Relaxed structures: Pm-3m SrTiO3(110) on R-3c AlF3(10-14)

3 cells of SrTiO3(110) on 2 of AlF3(10-14), with [1-11] along [20-2-1]; the film is strained by +2.5% and +0.3% in the plane and −0.7% along its normal. The learned potential PET-MAD placed the film on the substrate, for up to three pairs of terminations. DFT then relaxed up to 6 Å on each side of the interface, with the rest of the substrate held and the rest of the film rigid, and the same atoms of each slab alone.

The strained slab of Pm-3m SrTiO3(110) alone (63 O, 21 Sr and 21 Ti atoms), relaxed in r2SCAN+rVV10:
105
Lattice="0 6.9255 0 -9.5902 0 0 0 0 32" pbc="T T F"
O -8.33 0.909 6.752
O -5.134 3.217 6.752
O -1.937 5.526 6.752
O -1.372 1.237 7.714
O -7.766 3.545 7.714
O -4.569 5.854 7.715
Sr -6.048 1.058 7.781
Ti -9.149 2.034 7.796
Sr -2.851 3.366 7.781
Ti -5.953 4.342 7.796
Sr -9.245 5.675 7.78
Ti -2.756 6.651 7.796
O -3.81 1.315 8.976
O -0.613 3.623 8.976
O -7.007 5.932 8.976
O -8.601 1.277 9.342
O -5.406 3.585 9.343
O -2.208 5.894 9.343
O -6.087 1.129 10.509
Ti -4.469 2.173 10.5
O -2.891 3.438 10.509
Ti -1.273 4.482 10.5
O -9.284 5.746 10.51
Ti -7.666 6.79 10.5
Sr -1.277 1.05 10.559
Sr -7.671 3.358 10.559
Sr -4.473 5.666 10.559
O -3.653 1.055 11.813
O -0.456 3.363 11.814
O -6.85 5.671 11.814
O -8.447 1.067 11.947
O -5.25 3.375 11.948
O -2.054 5.683 11.948
Sr -6.062 1.064 13.252
O -1.267 1.064 13.252
Ti -9.259 2.219 13.252
O -7.66 3.373 13.252
Sr -2.865 3.373 13.252
Ti -6.062 4.527 13.252
Sr -9.259 5.681 13.252
O -4.463 5.681 13.252
Ti -2.865 6.835 13.252
O -8.459 1.064 14.622
O -3.664 1.064 14.622
O -5.263 3.373 14.622
O -0.468 3.373 14.622
O -6.861 5.681 14.622
O -2.066 5.681 14.622
O -6.062 1.064 15.991
Sr -1.267 1.064 15.991
Ti -4.463 2.219 15.991
Sr -7.66 3.373 15.991
O -2.865 3.373 15.991
Ti -1.267 4.527 15.991
O -9.259 5.681 15.991
Sr -4.463 5.681 15.991
Ti -7.66 6.835 15.991
O -8.459 1.064 17.361
O -3.664 1.064 17.361
O -5.263 3.373 17.361
O -0.468 3.373 17.361
O -6.861 5.681 17.361
O -2.066 5.681 17.361
Sr -6.062 1.064 18.73
O -1.267 1.064 18.73
Ti -9.259 2.219 18.73
O -7.66 3.373 18.73
Sr -2.865 3.373 18.73
Ti -6.062 4.527 18.73
Sr -9.259 5.681 18.73
O -4.463 5.681 18.73
Ti -2.865 6.835 18.73
O -8.459 1.064 20.1
O -3.664 1.064 20.1
O -5.263 3.373 20.1
O -0.468 3.373 20.1
O -6.861 5.681 20.1
O -2.066 5.681 20.1
Sr -1.266 1.012 21.437
Sr -7.66 3.321 21.437
Sr -4.463 5.629 21.437
O -6.063 1.086 21.468
Ti -4.464 2.135 21.478
O -2.867 3.394 21.468
Ti -1.268 4.443 21.478
O -9.26 5.703 21.468
Ti -7.661 6.752 21.478
O -8.571 1.222 22.68
O -5.374 3.531 22.68
O -2.177 5.839 22.68
O -3.776 1.257 22.977
O -0.579 3.566 22.977
O -6.973 5.874 22.977
Sr -6.025 1.003 24.19
Ti -9.121 1.976 24.223
Sr -2.828 3.311 24.19
Ti -5.924 4.284 24.223
Sr -9.221 5.62 24.19
Ti -2.728 6.593 24.223
O -1.354 1.199 24.313
O -7.747 3.507 24.313
O -4.551 5.816 24.313
O -8.299 0.847 25.259
O -5.102 3.156 25.259
O -1.905 5.464 25.259

The interface (32 Al, 96 F, 63 O, 21 Sr and 21 Ti atoms), relaxed in r2SCAN+rVV10:
233
Lattice="0 6.9255 0 -9.5902 0 0 0 0 53.76" pbc="T T F"
F -7.52 1.108 7.257
F -2.725 1.108 7.257
F -6.388 4.782 7.493
F -1.593 4.782 7.493
Al -7.21 1 8.867
Al -2.415 1 8.867
Al -7.179 4.502 8.924
Al -2.384 4.502 8.924
F -6.756 2.754 8.987
F -1.961 2.754 8.987
F -7.77 6.205 9.008
F -2.975 6.205 9.008
F -5.715 0.606 9.762
F -0.92 0.606 9.762
F -8.71 4.073 9.761
F -3.915 4.073 9.761
F -8.21 1.327 10.314
F -3.415 1.327 10.314
F -6.23 4.785 10.393
F -1.435 4.785 10.393
Al -4.813 0.862 11.327
Al -0.018 0.862 11.327
F -5.307 2.594 11.345
F -0.512 2.594 11.345
Al -9.578 4.321 11.337
Al -4.783 4.321 11.337
F -9.1 6.06 11.359
F -4.305 6.06 11.359
F -6.276 0.455 12.294
F -1.481 0.455 12.294
F -8.109 3.909 12.296
F -3.314 3.909 12.296
F -8.633 1.135 12.825
F -3.838 1.135 12.825
F -5.738 4.587 12.851
F -0.943 4.587 12.851
Al -7.193 0.713 13.83
Al -2.398 0.713 13.83
F -6.708 2.445 13.83
F -1.913 2.445 13.83
Al -7.193 4.176 13.83
Al -2.398 4.176 13.83
F -7.677 5.907 13.83
F -2.882 5.907 13.83
F -5.752 0.306 14.825
F -0.957 0.306 14.825
F -8.634 3.769 14.825
F -3.839 3.769 14.825
F -8.149 0.977 15.33
F -3.354 0.977 15.33
F -6.236 4.44 15.33
F -1.441 4.44 15.33
Al -4.795 0.571 16.325
Al 0 0.571 16.325
F -5.28 2.302 16.325
F -0.484 2.302 16.325
Al -4.795 4.033 16.325
Al 0 4.033 16.325
F -9.106 5.765 16.325
F -4.311 5.765 16.325
F -6.236 0.164 17.32
F -1.441 0.164 17.32
F -8.149 3.627 17.32
F -3.354 3.627 17.32
F -8.634 0.835 17.824
F -3.839 0.835 17.824
F -5.752 4.298 17.824
F -0.957 4.298 17.824
Al -7.193 0.428 18.819
Al -2.398 0.428 18.819
F -6.708 2.159 18.819
F -1.913 2.159 18.819
Al -7.193 3.891 18.819
Al -2.398 3.891 18.819
F -7.677 5.622 18.819
F -2.882 5.622 18.819
F -5.752 0.021 19.814
F -0.957 0.021 19.814
F -8.634 3.484 19.814
F -3.839 3.484 19.814
F -8.149 0.692 20.318
F -3.354 0.692 20.318
F -6.236 4.155 20.318
F -1.441 4.155 20.318
Al -4.795 0.285 21.314
Al 0 0.285 21.314
F -5.28 2.017 21.314
F -0.484 2.017 21.314
Al -4.795 3.748 21.314
Al 0 3.748 21.314
F -9.106 5.479 21.314
F -4.311 5.479 21.314
F -8.139 3.336 22.291
F -3.348 3.347 22.332
F -6.242 6.815 22.329
F -1.423 6.796 22.333
F -8.651 0.572 22.824
F -3.812 0.55 22.782
F -5.754 4.019 22.814
F -0.936 4.021 22.826
Al -2.392 0.147 23.821
Al -7.236 0.151 23.824
F -6.718 1.878 23.816
F -1.873 1.875 23.819
Al -7.201 3.613 23.799
Al -2.362 3.611 23.829
F -7.734 5.34 23.785
F -2.859 5.339 23.828
F -8.649 3.124 24.764
F -3.795 3.26 24.84
F -5.836 6.651 24.836
F -0.996 6.602 24.903
F -3.448 0.498 25.2
F -6.249 3.983 25.284
F -8.203 0.403 25.366
F -1.387 3.832 25.358
F -5.431 1.867 26.151
Al -4.879 0.161 26.276
Al -9.51 3.361 26.315
Al -4.797 3.574 26.281
F -8.9 5.095 26.275
F -4.292 5.329 26.311
F -0.62 1.623 26.383
Al -9.574 6.77 26.395
F -8.085 2.655 27.193
F -1.511 6.223 27.371
F -3.68 0.495 27.569
O -3.675 2.96 27.565
O -6.217 6.811 27.57
F -5.747 4.149 27.802
O -0.616 3.801 27.955
O -8.97 0.056 28.125
Sr -1.628 1.654 28.635
Ti -7.331 0.63 28.739
Ti -1.36 5.07 29.048
Ti -4.527 3.001 29.13
Sr -7.771 4.116 29.062
O -6.138 2.029 29.233
Sr -4.522 6.278 29.322
O -2.914 4.359 29.451
O -6.987 6.456 30.234
O -3.67 1.836 30.274
O -8.623 1.99 30.337
O -1.947 6.7 30.273
O -5.304 4.224 30.48
O -0.339 4.504 30.474
Ti -2.851 0.713 31.715
Ti -9.312 2.974 31.693
Sr -6.119 1.844 31.78
O -1.356 2.033 31.814
O -7.657 4.208 31.841
Ti -6.147 5.275 31.821
Sr -9.277 6.553 31.765
O -4.462 6.561 31.769
Sr -2.87 4.17 31.906
O -8.506 1.913 33.115
O -3.744 1.978 33.076
O -6.902 6.584 33.074
O -2.088 6.579 33.1
O -5.306 4.295 33.19
O -0.517 4.28 33.162
Ti -7.685 0.755 34.497
O -6.087 1.909 34.497
Sr -1.292 1.909 34.497
Ti -4.489 3.063 34.497
Sr -7.685 4.218 34.497
O -2.89 4.218 34.497
Ti -1.292 5.372 34.497
O -9.284 6.526 34.497
Sr -4.489 6.526 34.497
O -8.485 1.909 35.867
O -3.689 1.909 35.867
O -5.288 4.218 35.867
O -0.493 4.218 35.867
O -6.886 6.526 35.867
O -2.091 6.526 35.867
Ti -2.89 0.755 37.236
Sr -6.087 1.909 37.236
O -1.292 1.909 37.236
Ti -9.284 3.063 37.236
O -7.685 4.218 37.236
Sr -2.89 4.218 37.236
Ti -6.087 5.372 37.236
Sr -9.284 6.526 37.236
O -4.489 6.526 37.236
O -8.485 1.909 38.606
O -3.689 1.909 38.606
O -5.288 4.218 38.606
O -0.493 4.218 38.606
O -6.886 6.526 38.606
O -2.091 6.526 38.606
Ti -7.685 0.755 39.975
O -6.087 1.909 39.975
Sr -1.292 1.909 39.975
Ti -4.489 3.063 39.975
Sr -7.685 4.218 39.975
O -2.89 4.218 39.975
Ti -1.292 5.372 39.975
O -9.284 6.526 39.975
Sr -4.489 6.526 39.975
O -8.485 1.909 41.345
O -3.689 1.909 41.345
O -5.288 4.218 41.345
O -0.493 4.218 41.345
O -6.886 6.526 41.345
O -2.091 6.526 41.345
Ti -2.891 0.671 42.723
Sr -6.087 1.857 42.682
O -1.293 1.931 42.713
Ti -9.284 2.98 42.723
O -7.687 4.239 42.713
Sr -2.89 4.166 42.682
Ti -6.088 5.288 42.723
Sr -9.283 6.474 42.682
O -4.49 6.548 42.713
O -3.801 2.067 43.925
O -0.604 4.375 43.925
O -6.997 6.684 43.925
O -8.596 2.102 44.222
O -5.399 4.411 44.222
O -2.203 6.719 44.222
Sr -1.254 1.848 45.435
Sr -7.648 4.156 45.435
Sr -4.451 6.465 45.435
Ti -7.548 0.512 45.468
Ti -4.351 2.821 45.468
Ti -1.154 5.129 45.468
O -6.174 2.044 45.558
O -2.977 4.352 45.558
O -9.371 6.661 45.558
O -3.529 1.692 46.504
O -0.332 4.001 46.504
O -6.726 6.309 46.504

The interface (32 Al, 96 F, 63 O, 21 Sr and 21 Ti atoms), relaxed in r2SCAN+rVV10:
233
Lattice="0 6.9255 0 -9.5902 0 0 0 0 53.76" pbc="T T F"
F -6.761 4.644 7.212
F -1.966 4.644 7.212
F -7.792 1.222 7.275
F -2.997 1.222 7.275
Al -7.208 1.036 8.799
Al -2.413 1.036 8.799
Al -7.195 4.487 8.784
Al -2.4 4.487 8.784
F -6.686 2.762 8.916
F -1.89 2.762 8.916
F -7.676 6.228 8.92
F -2.881 6.228 8.92
F -5.689 0.614 9.649
F -0.893 0.614 9.649
F -8.694 4.067 9.65
F -3.899 4.067 9.65
F -6.201 4.794 10.23
F -1.406 4.794 10.23
F -8.18 1.339 10.257
F -3.385 1.339 10.257
Al -4.806 0.865 11.218
Al -0.011 0.865 11.218
F -5.294 2.599 11.248
F -0.499 2.599 11.248
Al -9.583 4.33 11.213
Al -4.788 4.33 11.213
F -9.085 6.067 11.236
F -4.29 6.067 11.236
F -6.263 0.437 12.181
F -1.468 0.437 12.181
F -8.127 3.915 12.188
F -3.332 3.915 12.188
F -8.654 1.125 12.731
F -3.859 1.125 12.731
F -5.745 4.593 12.723
F -0.95 4.593 12.723
Al -7.193 0.713 13.709
Al -2.398 0.713 13.709
F -6.708 2.445 13.709
F -1.913 2.445 13.709
Al -7.193 4.176 13.709
Al -2.398 4.176 13.709
F -7.677 5.907 13.709
F -2.882 5.907 13.709
F -5.752 0.306 14.704
F -0.957 0.306 14.704
F -8.634 3.769 14.704
F -3.839 3.769 14.704
F -8.149 0.977 15.209
F -3.354 0.977 15.209
F -6.236 4.44 15.209
F -1.441 4.44 15.209
Al -4.795 0.571 16.204
Al 0 0.571 16.204
F -5.28 2.302 16.204
F -0.484 2.302 16.204
Al -4.795 4.033 16.204
Al 0 4.033 16.204
F -9.106 5.765 16.204
F -4.311 5.765 16.204
F -6.236 0.164 17.199
F -1.441 0.164 17.199
F -8.149 3.627 17.199
F -3.354 3.627 17.199
F -8.634 0.835 17.703
F -3.839 0.835 17.703
F -5.752 4.298 17.703
F -0.957 4.298 17.703
Al -7.193 0.428 18.698
Al -2.398 0.428 18.698
F -6.708 2.159 18.698
F -1.913 2.159 18.698
Al -7.193 3.891 18.698
Al -2.398 3.891 18.698
F -7.677 5.622 18.698
F -2.882 5.622 18.698
F -5.752 0.021 19.693
F -0.957 0.021 19.693
F -8.634 3.484 19.693
F -3.839 3.484 19.693
F -8.149 0.692 20.197
F -3.354 0.692 20.197
F -6.236 4.155 20.197
F -1.441 4.155 20.197
Al -4.795 0.285 21.192
Al 0 0.285 21.192
F -5.28 2.017 21.192
F -0.484 2.017 21.192
Al -4.795 3.748 21.192
Al 0 3.748 21.192
F -9.106 5.479 21.192
F -4.311 5.479 21.192
F -8.159 3.315 22.196
F -3.327 3.341 22.173
F -6.168 6.801 22.299
F -1.363 6.788 22.313
F -8.57 0.593 22.599
F -3.788 0.559 22.656
F -5.768 3.985 22.712
F -0.917 4.02 22.691
Al -7.262 0.152 23.726
F -1.874 1.85 23.716
F -6.715 1.882 23.744
Al -7.253 3.6 23.707
Al -2.329 3.593 23.662
F -7.735 5.327 23.657
F -2.893 5.309 23.698
Al -2.437 0.131 23.764
F -3.792 3.091 24.602
F -8.641 3.181 24.777
F -8.472 0.481 24.972
F -6.037 6.646 24.965
F -1.242 6.672 25.05
F -3.606 0.434 25.107
F -6.277 3.931 25.216
F -1.401 3.858 25.157
Al -4.78 3.433 25.948
F -4.306 5.174 26.058
F -5.464 1.797 26.178
F -9.07 5.258 26.174
Al -9.582 0.06 26.345
Al -9.577 3.539 26.311
Al -4.883 6.925 26.322
F -0.637 1.801 26.442
F -8.221 0.58 27.326
F -3.899 3.242 27.408
O -8.228 3.241 27.493
F -3.71 0.772 27.553
F -1.353 3.889 27.569
O -5.715 6.335 27.837
O -0.869 6.503 27.905
Sr -1.764 1.715 28.909
Ti -1.544 5.3 29.122
Ti -4.983 0.481 29.189
Ti -8.087 2.894 29.224
Sr -8.005 6.206 29.188
O -6.298 1.759 29.255
Sr -4.824 4.12 29.35
O -3.215 5.998 29.315
O -9.501 4.084 29.56
O -8.887 1.508 30.279
O -3.866 1.61 30.382
O -2.407 3.789 30.394
O -7.069 4.046 30.38
O -5.618 6.344 30.568
O -0.915 6.268 30.615
Ti -0.077 0.544 31.848
Ti -3.195 2.833 31.768
Sr -6.386 1.668 31.897
O -4.79 3.936 31.873
Sr -0.103 4.017 31.947
Ti -6.472 5.139 31.925
O -8.009 6.237 31.874
Sr -3.217 6.317 31.87
O -1.569 1.662 31.963
O -4.047 1.587 33.181
O -8.744 1.679 33.165
O -7.214 3.942 33.2
O -2.399 3.984 33.201
O -5.641 6.225 33.262
O -0.775 6.292 33.27
Ti -4.812 0.498 34.591
O -6.41 1.652 34.591
Sr -1.615 1.652 34.591
Ti -8.008 2.807 34.591
Sr -4.812 3.961 34.591
O -0.017 3.961 34.591
Ti -1.615 5.115 34.591
Sr -8.008 6.269 34.591
O -3.213 6.269 34.591
O -8.808 1.652 35.961
O -4.013 1.652 35.961
O -7.209 3.961 35.961
O -2.414 3.961 35.961
O -5.611 6.269 35.961
O -0.816 6.269 35.961
Ti -0.017 0.498 37.33
Sr -6.41 1.652 37.33
O -1.615 1.652 37.33
Ti -3.213 2.807 37.33
O -4.812 3.961 37.33
Sr -0.017 3.961 37.33
Ti -6.41 5.115 37.33
O -8.008 6.269 37.33
Sr -3.213 6.269 37.33
O -8.808 1.652 38.7
O -4.013 1.652 38.7
O -7.209 3.961 38.7
O -2.414 3.961 38.7
O -5.611 6.269 38.7
O -0.816 6.269 38.7
Ti -4.812 0.498 40.069
O -6.41 1.652 40.069
Sr -1.615 1.652 40.069
Ti -8.008 2.807 40.069
Sr -4.812 3.961 40.069
O -0.017 3.961 40.069
Ti -1.615 5.115 40.069
Sr -8.008 6.269 40.069
O -3.213 6.269 40.069
O -8.808 1.652 41.439
O -4.013 1.652 41.439
O -7.209 3.961 41.439
O -2.414 3.961 41.439
O -5.611 6.269 41.439
O -0.816 6.269 41.439
Ti -0.017 0.582 42.817
O -1.617 1.631 42.807
Sr -6.41 1.704 42.776
Ti -3.214 2.89 42.817
O -4.813 3.939 42.807
Sr -0.016 4.013 42.776
Ti -6.411 5.199 42.817
O -8.01 6.248 42.807
Sr -3.213 6.322 42.776
O -4.124 1.495 44.019
O -7.32 3.803 44.019
O -0.927 6.112 44.019
O -8.919 1.46 44.316
O -2.526 3.768 44.316
O -5.722 6.077 44.316
Sr -1.578 1.714 45.529
Sr -4.774 4.022 45.529
Sr -7.971 6.331 45.529
Ti -4.674 0.741 45.562
Ti -7.871 3.049 45.562
Ti -1.477 5.358 45.562
O -6.497 1.518 45.652
O -0.104 3.826 45.652
O -3.3 6.135 45.652
O -3.852 1.869 46.598
O -7.049 4.178 46.598
O -0.655 6.486 46.598
